Relaxed structures: P4/mmm CoPt(100) on P-4m2 HgCdTe2(100) [zincblende (110)]

3 cells of CoPt(100) on 1 of HgCdTe2(100), with [011] along [010]; the film is strained by +1.6% and −0.1% in the plane and −0.9% along its normal. The learned potential PET-MAD placed the film on the substrate, for up to three pairs of terminations. DFT then relaxed up to 6 Å on each side of the interface, with the rest of the substrate held and the rest of the film rigid, and the same atoms of each slab alone.

The interface (5 Cd, 15 Co, 5 Hg, 15 Pt and 10 Te atoms), relaxed in r2SCAN+rVV10:
50
Lattice="4.6089 0 0 0 6.5552 0 0 0 48" pbc="T T F"
Te 0.003 1.51 6.716
Cd 2.307 2.846 7.537
Hg 0.003 0.12 9.14
Te 2.305 4.975 9.308
Te 0 1.646 11.562
Cd 2.304 3.278 11.562
Hg 0 0 13.867
Te 2.304 4.909 13.867
Te 0 1.646 16.171
Cd 2.304 3.278 16.171
Hg 0 0 18.475
Te 2.304 4.909 18.475
Te 0 1.646 20.78
Cd 2.304 3.278 20.78
Hg 0 0 23.084
Te 2.304 4.909 23.084
Te 0.026 1.664 25.336
Cd 2.324 3.275 25.365
Hg 4.296 0.761 27.927
Te 2.552 4.688 27.857
Co 0.334 4.853 29.391
Co 1.923 0.545 29.524
Co 3.365 2.718 29.533
Pt 1.105 2.745 30.649
Pt 4.214 0.56 30.655
Pt 2.66 4.93 30.704
Co 0.364 4.933 32.05
Co 1.912 0.571 32.067
Co 3.433 2.756 32.077
Pt 4.209 0.568 33.325
Pt 1.133 2.753 33.334
Pt 2.673 4.935 33.337
Co 1.905 0.57 34.659
Co 3.442 2.755 34.659
Co 0.369 4.94 34.659
Pt 4.21 0.57 35.984
Pt 1.137 2.755 35.984
Pt 2.674 4.94 35.984
Co 1.905 0.57 37.308
Co 3.442 2.755 37.308
Co 0.369 4.94 37.308
Pt 4.21 0.57 38.633
Pt 1.137 2.755 38.633
Pt 2.674 4.94 38.633
Co 1.905 0.57 39.957
Co 3.442 2.755 39.957
Co 0.369 4.94 39.957
Pt 4.21 0.57 41.282
Pt 1.137 2.755 41.282
Pt 2.674 4.94 41.282

The slab of P-4m2 HgCdTe2(100) [zincblende (110)] alone (5 Cd, 5 Hg and 10 Te atoms), relaxed in r2SCAN+rVV10:
20
Lattice="4.6089 0 0 0 6.5552 0 0 0 34.56" pbc="T T F"
Te 0.003 1.51 6.689
Cd 2.307 2.846 7.51
Hg 0.003 0.12 9.112
Te 2.305 4.975 9.28
Te 0 1.646 11.534
Cd 2.304 3.278 11.534
Hg 0 0 13.839
Te 2.304 4.909 13.839
Te 0 1.646 16.143
Cd 2.304 3.278 16.143
Hg 0 0 18.448
Te 2.304 4.909 18.448
Te 0 1.646 20.752
Cd 2.304 3.278 20.752
Hg 0 0 23.057
Te 2.304 4.909 23.057
Te 0 1.709 25.314
Cd 2.304 3.358 25.451
Hg 4.608 6.095 27.042
Te 2.303 4.805 27.859

The strained slab of P4/mmm CoPt(100) alone (15 Co and 15 Pt atoms), relaxed in r2SCAN+rVV10:
30
Lattice="4.6089 0 0 0 6.5552 0 0 0 25.6" pbc="T T F"
Co 1.9 0.557 7.09
Co 3.437 2.742 7.09
Co 0.364 4.927 7.09
Pt 4.202 0.552 8.1
Pt 1.13 2.737 8.1
Pt 2.666 4.922 8.1
Co 1.904 0.561 9.544
Co 3.44 2.746 9.544
Co 0.368 4.931 9.544
Pt 4.207 0.557 10.817
Pt 1.134 2.742 10.817
Pt 2.67 4.927 10.817
Co 1.903 0.559 12.138
Co 3.439 2.744 12.138
Co 0.367 4.929 12.138
Pt 4.208 0.559 13.462
Pt 1.135 2.744 13.462
Pt 2.671 4.929 13.462
Co 1.903 0.559 14.787
Co 3.439 2.744 14.787
Co 0.367 4.929 14.787
Pt 4.208 0.559 16.111
Pt 1.135 2.744 16.111
Pt 2.671 4.929 16.111
Co 1.903 0.559 17.436
Co 3.439 2.744 17.436
Co 0.367 4.929 17.436
Pt 4.208 0.559 18.76
Pt 1.135 2.744 18.76
Pt 2.671 4.929 18.76

The interface (5 Cd, 15 Co, 5 Hg, 15 Pt and 10 Te atoms), relaxed in r2SCAN+rVV10:
50
Lattice="4.6089 0 0 0 6.5552 0 0 0 48" pbc="T T F"
Te 2.302 4.779 6.737
Hg 4.608 6.106 7.536
Cd 2.307 3.359 9.177
Te 0.002 1.704 9.279
Hg 0 0 11.559
Te 2.304 4.909 11.559
Te 0 1.646 13.864
Cd 2.304 3.278 13.864
Hg 0 0 16.168
Te 2.304 4.909 16.168
Te 0 1.646 18.473
Cd 2.304 3.278 18.473
Hg 0 0 20.777
Te 2.304 4.909 20.777
Te 0 1.646 23.082
Cd 2.304 3.278 23.082
Hg 0.068 6.469 25.282
Te 2.374 4.837 25.384
Te 0.306 1.241 27.86
Cd 2.005 3.733 27.9
Co 2.695 1.344 29.385
Co 4.262 3.594 29.518
Co 1.103 5.753 29.519
Pt 1.947 3.597 30.635
Pt 3.445 5.776 30.623
Pt 0.402 1.405 30.696
Co 2.709 1.413 32.037
Co 4.253 3.596 32.06
Co 1.156 5.777 32.068
Pt 0.404 1.405 33.328
Pt 1.938 3.593 33.32
Pt 3.469 5.78 33.318
Co 2.705 1.409 34.649
Co 4.241 3.594 34.649
Co 1.169 5.779 34.649
Pt 0.4 1.409 35.974
Pt 1.937 3.594 35.974
Pt 3.473 5.779 35.974
Co 2.705 1.409 37.298
Co 4.241 3.594 37.298
Co 1.169 5.779 37.298
Pt 0.4 1.409 38.623
Pt 1.937 3.594 38.623
Pt 3.473 5.779 38.623
Co 2.705 1.409 39.947
Co 4.241 3.594 39.947
Co 1.169 5.779 39.947
Pt 0.4 1.409 41.272
Pt 1.937 3.594 41.272
Pt 3.473 5.779 41.272

The slab of P-4m2 HgCdTe2(100) [zincblende (110)] alone (5 Cd, 5 Hg and 10 Te atoms), relaxed in r2SCAN+rVV10:
20
Lattice="4.6089 0 0 0 6.5552 0 0 0 34.56" pbc="T T F"
Te 2.302 4.779 6.683
Hg 4.608 6.106 7.481
Cd 2.307 3.359 9.123
Te 0.002 1.704 9.225
Hg 0 0 11.505
Te 2.304 4.909 11.505
Te 0 1.646 13.81
Cd 2.304 3.278 13.81
Hg 0 0 16.114
Te 2.304 4.909 16.114
Te 0 1.646 18.419
Cd 2.304 3.278 18.419
Hg 0 0 20.723
Te 2.304 4.909 20.723
Te 0 1.646 23.027
Cd 2.304 3.278 23.027
Te 2.301 4.982 25.279
Hg 4.606 0.117 25.453
Cd 2.301 2.841 27.032
Te 4.605 1.535 27.862

The interface (5 Cd, 15 Co, 5 Hg, 15 Pt and 10 Te atoms), relaxed in r2SCAN+rVV10:
50
Lattice="4.6089 0 0 0 6.5552 0 0 0 48" pbc="T T F"
Te 2.302 4.779 6.675
Hg 4.608 6.106 7.474
Cd 2.307 3.359 9.115
Te 0.002 1.704 9.217
Hg 0 0 11.497
Te 2.304 4.909 11.497
Te 0 1.646 13.802
Cd 2.304 3.278 13.802
Hg 0 0 16.106
Te 2.304 4.909 16.106
Te 0 1.646 18.411
Cd 2.304 3.278 18.411
Hg 0 0 20.715
Te 2.304 4.909 20.715
Te 0 1.646 23.02
Cd 2.304 3.278 23.02
Hg 0.022 6.483 25.212
Te 2.333 4.853 25.318
Te 0.191 1.143 27.85
Cd 2.06 3.804 27.895
Pt 2.582 1.351 29.366
Pt 4.31 3.429 29.392
Pt 0.986 5.765 29.457
Co 1.927 3.579 30.797
Co 3.359 5.66 30.759
Co 0.337 1.357 30.875
Pt 2.647 1.36 32.069
Pt 4.188 3.547 32.083
Pt 1.129 5.717 32.105
Co 0.346 1.354 33.404
Co 1.888 3.535 33.407
Co 3.428 5.743 33.399
Pt 2.656 1.36 34.738
Pt 4.192 3.545 34.738
Pt 1.119 5.73 34.738
Co 0.351 1.36 36.062
Co 1.888 3.545 36.062
Co 3.424 5.73 36.062
Pt 2.656 1.36 37.387
Pt 4.192 3.545 37.387
Pt 1.119 5.73 37.387
Co 0.351 1.36 38.712
Co 1.888 3.545 38.712
Co 3.424 5.73 38.712
Pt 2.656 1.36 40.036
Pt 4.192 3.545 40.036
Pt 1.119 5.73 40.036
Co 0.351 1.36 41.36
Co 1.888 3.545 41.36
Co 3.424 5.73 41.36

The strained slab of P4/mmm CoPt(100) alone (15 Co and 15 Pt atoms), relaxed in r2SCAN+rVV10:
30
Lattice="4.6089 0 0 0 6.5552 0 0 0 25.6" pbc="T T F"
Pt 2.651 1.355 6.883
Pt 4.188 3.54 6.883
Pt 1.115 5.725 6.883
Co 0.347 1.355 8.164
Co 1.883 3.54 8.164
Co 3.42 5.725 8.164
Pt 2.651 1.355 9.503
Pt 4.188 3.54 9.503
Pt 1.115 5.725 9.503
Co 0.347 1.355 10.853
Co 1.883 3.54 10.853
Co 3.419 5.725 10.853
Pt 2.651 1.355 12.138
Pt 4.188 3.54 12.138
Pt 1.115 5.725 12.138
Co 0.347 1.355 13.462
Co 1.883 3.54 13.462
Co 3.42 5.725 13.462
Pt 2.651 1.355 14.787
Pt 4.188 3.54 14.787
Pt 1.115 5.725 14.787
Co 0.347 1.355 16.111
Co 1.883 3.54 16.111
Co 3.42 5.725 16.111
Pt 2.651 1.355 17.436
Pt 4.188 3.54 17.436
Pt 1.115 5.725 17.436
Co 0.347 1.355 18.76
Co 1.883 3.54 18.76
Co 3.42 5.725 18.76
